Relaxed surfaces of PtHf7V8W4O48 (P1)

Miller indices refer to the conventional cell with roughly a = 9.6 Å, b = 13.0 Å, c = 9.4 Å, alpha = 90.0°, beta = 90.1°, gamma = 90.0°. A slab's termination, or an adsorbate's site, needn't be the most stable one. Unless it was free, the lattice is the bulk crystal's, which may come from another functional.

A (010) slab with CO added as an adsorbate (CHf7O49PtV8W4), relaxed in r2SCAN with the first 20 atoms held:
70
Lattice="9.3859 0 0 -0.0225 9.4582 0 0 0 28.0634" pbc="T T F"
O 7.526 0.469 6.414
O 1.384 4.84 6.393
O 1.385 7.597 7.192
O 0.777 0.876 7.472
O 8.158 3.069 7.47
W 8.393 1.267 7.646
W 0.853 5.908 7.61
O 8.423 5.81 7.799
Pt 6.974 4.494 8.156
Hf 2.314 9.186 8.178
O 5.505 3.212 8.335
O 3.894 7.951 8.452
O 3.457 1.355 8.607
O 5.78 5.949 8.61
O 1.629 5.425 9.14
O 7.768 0.706 9.213
V 4.464 2.452 9.492
V 4.894 7.076 9.548
O 7.508 4.15 9.912
O 1.472 8.826 9.861
O 3.498 3.562 10.318
O 5.938 8.166 10.325
O 5.402 1.59 10.606
O 3.911 6.318 10.703
Hf 6.95 0.313 11.115
Hf 2.325 5.059 11.102
O 0.623 3.863 11.217
V 8.338 3.653 11.365
V 0.882 8.368 11.451
O 8.599 8.605 11.472
O 8.002 2.031 11.694
O 1.255 6.739 11.705
O 7.781 4.612 12.661
O 1.586 9.342 12.651
O 6.162 9.322 12.932
O 2.919 4.52 12.961
O 5.997 6.689 13.892
O 3.317 1.937 13.961
V 3.692 3.578 14.15
O 5.364 3.823 14.115
V 5.527 8.294 14.121
O 3.852 8.464 14.203
Hf 2.248 0.259 14.548
Hf 7.034 4.978 14.507
O 0.665 1.476 15.108
O 8.609 6.168 15.131
O 8.035 3.368 15.306
O 1.14 8.14 15.277
O 3.118 4.085 15.707
O 6.182 8.829 15.652
V 9.056 2.337 16.18
V 0.205 7.062 16.183
O 6.199 5.331 16.443
O 3.059 0.534 16.492
O 8.102 1.267 17.138
O 1.251 6.037 17.088
O 0.675 3.237 17.232
O 8.58 7.921 17.266
Hf 6.934 9.105 17.384
Hf 2.333 4.393 17.466
W 3.641 1.015 18.113
W 5.683 5.772 18.095
O 5.438 0.767 18.216
O 3.9 5.477 18.266
O 3.208 2.744 18.413
O 6.071 7.513 18.408
O 6.536 4.803 19.213
O 2.871 0.039 19.283
C 1.288 4.72 19.775
O 0.78 4.864 20.762
